Relaxed structures from a DFT study of SiH3Cl adsorbed on Si-terminated tetragonal MoSi2(112) precovered with 14.5 F per nm²

They can include metastable forms and reference structures, such as a clean host or a free molecule. Learned potentials proposed many of the starting structures, and made any amorphous part.

A slab (ClF18H3Mo24Si61), relaxed in rev-vdW-DF2 with the first 48 atoms held:
107
Lattice="12.8556 0 0 -3.222 9.6417 0 0 0 27.5" pbc="T T F"
Si 3.178 3.18 6
Si 9.606 3.18 6
Si -0.039 6.394 6
Si 6.389 6.394 6
Si 3.172 9.608 6
Si 9.6 9.608 6
Si 5.609 2.397 6.673
Si 12.036 2.397 6.673
Si 2.392 5.611 6.673
Si 8.82 5.611 6.673
Si -0.825 8.825 6.673
Si 5.603 8.825 6.673
Mo 1.581 1.583 7.321
Mo 8.009 1.583 7.321
Mo 4.793 4.797 7.321
Mo 11.22 4.797 7.321
Mo 1.576 8.011 7.321
Mo 8.004 8.011 7.321
Si 3.982 0.769 7.968
Si 10.41 0.769 7.968
Si 0.765 3.983 7.968
Si 7.193 3.983 7.968
Si 3.977 7.197 7.968
Si 10.404 7.197 7.968
Si 3.196 3.199 8.641
Si 9.624 3.199 8.641
Si -0.02 6.413 8.641
Si 6.407 6.413 8.641
Si 3.191 9.627 8.641
Si 9.619 9.627 8.641
Mo 5.597 2.385 9.289
Mo 12.024 2.385 9.289
Mo 2.38 5.599 9.289
Mo 8.808 5.599 9.289
Mo -0.836 8.813 9.289
Mo 5.591 8.813 9.289
Si 1.57 1.571 9.937
Si 7.997 1.571 9.937
Si 4.781 4.785 9.937
Si 11.209 4.785 9.937
Si 1.564 7.999 9.937
Si 7.992 7.999 9.937
Si 4 0.787 10.609
Si 10.428 0.787 10.609
Si 0.784 4.001 10.609
Si 7.212 4.001 10.609
Si 3.995 7.215 10.609
Si 10.423 7.215 10.609
Mo 3.19 3.174 11.22
Mo 9.594 3.18 11.236
Mo 6.376 6.384 11.229
Mo 3.167 9.598 11.233
Mo -0.026 6.4 11.257
Mo 9.618 9.636 11.3
Si 5.597 2.314 11.905
Si 2.375 5.56 11.875
Si 11.963 2.421 12.025
Si 8.755 5.555 12.028
Si -0.845 8.821 11.964
Si 5.546 8.756 12.045
Si 8.027 1.573 12.44
Si 4.775 4.761 12.403
Si 1.653 1.638 12.525
Si -1.599 4.838 12.518
Si 1.573 7.983 12.528
Si 7.986 8.014 12.481
Mo 0.823 4.014 13.142
Mo 10.417 7.236 13.144
Mo 4.076 0.776 13.189
Mo 10.416 0.844 13.226
Mo 3.981 7.135 13.248
Mo 7.147 3.991 13.259
Si 0.018 6.335 13.827
Si 9.394 9.415 13.866
Si 2.948 2.978 14.15
Si 8.812 2.607 14.441
Si 5.486 2.504 14.488
Si 5.45 5.507 14.53
Si 2.4 5.62 14.523
Si 2.571 8.995 14.466
Si -1.086 8.174 14.935
F 0.021 3.054 15.021
F 9.651 6.094 14.957
F 6.415 9.278 15.037
F -0.202 9.57 15.036
Si 11.417 2.244 15.064
Si 8.123 5.405 15.091
Si 5.036 8.351 15.093
F 0.496 0.447 15.204
F 7.238 0.172 15.321
F 10.561 3.688 15.252
F 7.397 6.869 15.368
F 2.648 2.619 15.712
F 1.98 8.545 15.908
F 8.621 2.167 15.979
F 5.555 2.316 16.083
F 5.201 5.197 16.091
F 2.311 5.57 16.129
H -0.415 5.395 16.346
F 11.387 1.67 16.542
F -1.362 7.909 16.481
F 8.228 4.84 16.577
F 5.058 7.923 16.621
Si -0.376 5.411 17.847
H 0.437 6.561 18.313
H -1.771 5.458 18.355
Cl 0.508 3.653 18.456

A slab (ClF18H3Mo24Si61), relaxed in rev-vdW-DF2 with the first 48 atoms held:
107
Lattice="12.8556 0 0 -3.222 9.6417 0 0 0 27.5" pbc="T T F"
Si 3.178 3.18 6
Si 9.606 3.18 6
Si -0.039 6.394 6
Si 6.389 6.394 6
Si 3.172 9.608 6
Si 9.6 9.608 6
Si 5.609 2.397 6.673
Si 12.036 2.397 6.673
Si 2.392 5.611 6.673
Si 8.82 5.611 6.673
Si -0.825 8.825 6.673
Si 5.603 8.825 6.673
Mo 1.581 1.583 7.321
Mo 8.009 1.583 7.321
Mo 4.793 4.797 7.321
Mo 11.22 4.797 7.321
Mo 1.576 8.011 7.321
Mo 8.004 8.011 7.321
Si 3.982 0.769 7.968
Si 10.41 0.769 7.968
Si 0.765 3.983 7.968
Si 7.193 3.983 7.968
Si 3.977 7.197 7.968
Si 10.404 7.197 7.968
Si 3.196 3.199 8.641
Si 9.624 3.199 8.641
Si -0.02 6.413 8.641
Si 6.407 6.413 8.641
Si 3.191 9.627 8.641
Si 9.619 9.627 8.641
Mo 5.597 2.385 9.289
Mo 12.024 2.385 9.289
Mo 2.38 5.599 9.289
Mo 8.808 5.599 9.289
Mo -0.836 8.813 9.289
Mo 5.591 8.813 9.289
Si 1.57 1.571 9.937
Si 7.997 1.571 9.937
Si 4.781 4.785 9.937
Si 11.209 4.785 9.937
Si 1.564 7.999 9.937
Si 7.992 7.999 9.937
Si 4 0.787 10.609
Si 10.428 0.787 10.609
Si 0.784 4.001 10.609
Si 7.212 4.001 10.609
Si 3.995 7.215 10.609
Si 10.423 7.215 10.609
Mo 3.192 3.181 11.227
Mo 9.593 3.178 11.221
Mo 6.389 6.382 11.227
Mo 3.177 9.603 11.212
Mo 9.594 9.618 11.239
Mo -0.02 6.416 11.299
Si 5.561 2.351 11.896
Si 2.387 5.584 11.886
Si 5.595 8.735 11.936
Si 11.962 2.372 12.036
Si -0.882 8.829 12.028
Si 8.749 5.539 12.068
Si 7.996 1.566 12.382
Si 1.606 1.621 12.481
Si 4.83 4.765 12.472
Si 11.205 4.81 12.487
Si 8.019 8.024 12.453
Si 1.652 8.071 12.542
Mo 4.048 0.816 13.162
Mo 0.842 4.061 13.165
Mo 4.016 7.147 13.166
Mo 10.407 7.264 13.237
Mo 10.352 0.795 13.252
Mo 7.167 3.908 13.255
Si -0.25 6.208 13.89
Si 2.872 2.836 14.124
Si 2.904 9.293 14.308
Si 5.702 2.267 14.509
Si 2.489 5.607 14.477
Si 5.608 5.766 14.549
Si 5.344 9.018 14.487
Si 8.777 9.061 14.468
Si 8.638 2.282 14.557
F -0.012 2.979 14.962
F 9.546 6.101 15.034
F -0.042 9.541 15.033
Si 11.335 2.247 15.062
Si 8.166 5.171 15.105
F 0.594 7.025 15.089
Si -1.47 8.68 15.071
F 0.831 0.465 15.229
F 10.545 3.687 15.281
F 7.12 6.604 15.307
F 2.719 2.679 15.73
F 2.5 8.971 15.849
F 5.169 5.222 16.003
F 8.569 8.58 15.989
F 8.455 2.025 16.136
F 5.561 2.289 16.107
F 2.48 5.484 16.074
F 5.533 8.745 16.064
F 11.421 1.687 16.549
F 8.213 4.748 16.632
F -1.469 8.159 16.57
Cl -0.64 5.088 17.443
H 1.09 7.398 17.87
Si 0.612 6.234 18.656
H 1.737 5.366 19.084
H -0.202 6.671 19.819

A slab (ClF18H3Mo24Si61), relaxed in rev-vdW-DF2 with the first 48 atoms held:
107
Lattice="12.8556 0 0 -3.222 9.6417 0 0 0 27.5" pbc="T T F"
Si 3.178 3.18 6
Si 9.606 3.18 6
Si -0.039 6.394 6
Si 6.389 6.394 6
Si 3.172 9.608 6
Si 9.6 9.608 6
Si 5.609 2.397 6.673
Si 12.036 2.397 6.673
Si 2.392 5.611 6.673
Si 8.82 5.611 6.673
Si -0.825 8.825 6.673
Si 5.603 8.825 6.673
Mo 1.581 1.583 7.321
Mo 8.009 1.583 7.321
Mo 4.793 4.797 7.321
Mo 11.22 4.797 7.321
Mo 1.576 8.011 7.321
Mo 8.004 8.011 7.321
Si 3.982 0.769 7.968
Si 10.41 0.769 7.968
Si 0.765 3.983 7.968
Si 7.193 3.983 7.968
Si 3.977 7.197 7.968
Si 10.404 7.197 7.968
Si 3.196 3.199 8.641
Si 9.624 3.199 8.641
Si -0.02 6.413 8.641
Si 6.407 6.413 8.641
Si 3.191 9.627 8.641
Si 9.619 9.627 8.641
Mo 5.597 2.385 9.289
Mo 12.024 2.385 9.289
Mo 2.38 5.599 9.289
Mo 8.808 5.599 9.289
Mo -0.836 8.813 9.289
Mo 5.591 8.813 9.289
Si 1.57 1.571 9.937
Si 7.997 1.571 9.937
Si 4.781 4.785 9.937
Si 11.209 4.785 9.937
Si 1.564 7.999 9.937
Si 7.992 7.999 9.937
Si 4 0.787 10.609
Si 10.428 0.787 10.609
Si 0.784 4.001 10.609
Si 7.212 4.001 10.609
Si 3.995 7.215 10.609
Si 10.423 7.215 10.609
Mo 3.192 3.181 11.227
Mo 9.593 3.178 11.221
Mo 6.389 6.382 11.227
Mo 3.176 9.603 11.213
Mo 9.594 9.618 11.239
Mo -0.02 6.416 11.299
Si 5.561 2.351 11.895
Si 2.387 5.584 11.885
Si 5.595 8.734 11.936
Si 11.962 2.372 12.035
Si -0.882 8.828 12.027
Si 8.749 5.54 12.068
Si 7.996 1.566 12.383
Si 1.606 1.621 12.481
Si 4.829 4.765 12.471
Si 11.205 4.811 12.488
Si 8.02 8.025 12.454
Si 1.651 8.071 12.543
Mo 4.047 0.817 13.161
Mo 0.842 4.062 13.165
Mo 4.017 7.147 13.166
Mo 10.407 7.263 13.237
Mo 10.352 0.796 13.252
Mo 7.167 3.908 13.255
Si -0.25 6.208 13.891
Si 2.871 2.837 14.123
Si 2.904 9.294 14.305
Si 5.702 2.268 14.508
Si 2.49 5.605 14.475
Si 5.608 5.765 14.548
Si 5.344 9.017 14.487
Si 8.781 9.065 14.47
Si 8.639 2.283 14.556
F -0.013 2.979 14.961
F 9.545 6.101 15.034
F -0.046 9.545 15.033
Si 11.334 2.247 15.062
Si 8.164 5.172 15.104
F 0.588 7.027 15.093
Si -1.468 8.676 15.069
F 0.824 0.461 15.224
F 10.545 3.687 15.282
F 7.119 6.604 15.308
F 2.717 2.678 15.73
F 2.499 8.971 15.846
F 5.169 5.222 16.003
F 8.568 8.58 15.989
F 8.455 2.025 16.135
F 5.561 2.288 16.107
F 2.479 5.484 16.072
F 5.531 8.745 16.064
F 11.422 1.688 16.549
F 8.211 4.749 16.632
F -1.47 8.161 16.57
Cl -0.641 5.086 17.444
H 1.086 7.394 17.9
Si 0.636 6.202 18.659
H 1.778 5.33 19.03
H -0.149 6.596 19.857

A slab (F18Mo24Si60), relaxed in rev-vdW-DF2 with the first 48 atoms held:
102
Lattice="12.8556 0 0 -3.222 9.6417 0 0 0 27.5" pbc="T T F"
Si 3.178 3.18 6
Si 9.606 3.18 6
Si -0.039 6.394 6
Si 6.389 6.394 6
Si 3.172 9.608 6
Si 9.6 9.608 6
Si 5.609 2.397 6.673
Si 12.036 2.397 6.673
Si 2.392 5.611 6.673
Si 8.82 5.611 6.673
Si -0.825 8.825 6.673
Si 5.603 8.825 6.673
Mo 1.581 1.583 7.321
Mo 8.009 1.583 7.321
Mo 4.793 4.797 7.321
Mo 11.22 4.797 7.321
Mo 1.576 8.011 7.321
Mo 8.004 8.011 7.321
Si 3.982 0.769 7.968
Si 10.41 0.769 7.968
Si 0.765 3.983 7.968
Si 7.193 3.983 7.968
Si 3.977 7.197 7.968
Si 10.404 7.197 7.968
Si 3.196 3.199 8.641
Si 9.624 3.199 8.641
Si -0.02 6.413 8.641
Si 6.407 6.413 8.641
Si 3.191 9.627 8.641
Si 9.619 9.627 8.641
Mo 5.597 2.385 9.289
Mo 12.024 2.385 9.289
Mo 2.38 5.599 9.289
Mo 8.808 5.599 9.289
Mo -0.836 8.813 9.289
Mo 5.591 8.813 9.289
Si 1.57 1.571 9.937
Si 7.997 1.571 9.937
Si 4.781 4.785 9.937
Si 11.209 4.785 9.937
Si 1.564 7.999 9.937
Si 7.992 7.999 9.937
Si 4 0.787 10.609
Si 10.428 0.787 10.609
Si 0.784 4.001 10.609
Si 7.212 4.001 10.609
Si 3.995 7.215 10.609
Si 10.423 7.215 10.609
Mo 3.19 3.173 11.222
Mo 9.594 3.181 11.236
Mo 6.375 6.385 11.231
Mo 3.168 9.598 11.234
Mo -0.025 6.399 11.252
Mo 9.618 9.637 11.302
Si 5.597 2.314 11.904
Si 2.378 5.559 11.875
Si 11.964 2.421 12.026
Si 8.754 5.557 12.028
Si -0.846 8.822 11.964
Si 5.549 8.756 12.048
Si 8.028 1.571 12.439
Si 4.774 4.761 12.405
Si 1.652 1.636 12.527
Si -1.601 4.836 12.514
Si 1.574 7.985 12.526
Si 7.987 8.016 12.484
Mo 0.825 4.014 13.139
Mo 10.419 7.235 13.144
Mo 4.076 0.776 13.19
Mo 10.421 0.85 13.231
Mo 7.146 3.99 13.258
Mo 3.979 7.136 13.252
Si 0.017 6.336 13.794
Si 9.397 9.413 13.875
Si 2.947 2.977 14.144
Si 8.812 2.606 14.437
Si 5.493 2.497 14.488
Si 5.449 5.507 14.53
Si 2.38 5.633 14.531
Si 2.577 9.002 14.464
Si -1.07 8.144 14.947
F 0.037 3.064 15.03
F 9.643 6.097 14.956
F 6.421 9.28 15.041
F -0.208 9.554 15.04
Si 11.424 2.266 15.073
Si 8.12 5.404 15.093
Si 5.042 8.353 15.094
F 0.49 0.427 15.224
F 7.245 0.177 15.318
F 10.585 3.714 15.257
F 7.387 6.865 15.368
F 2.66 2.632 15.713
F 1.986 8.554 15.905
F 8.634 2.175 15.979
F 5.561 2.314 16.082
F 5.182 5.19 16.087
F 2.238 5.574 16.13
F -1.284 7.805 16.483
F 11.407 1.698 16.556
F 8.217 4.837 16.576
F 5.06 7.925 16.621
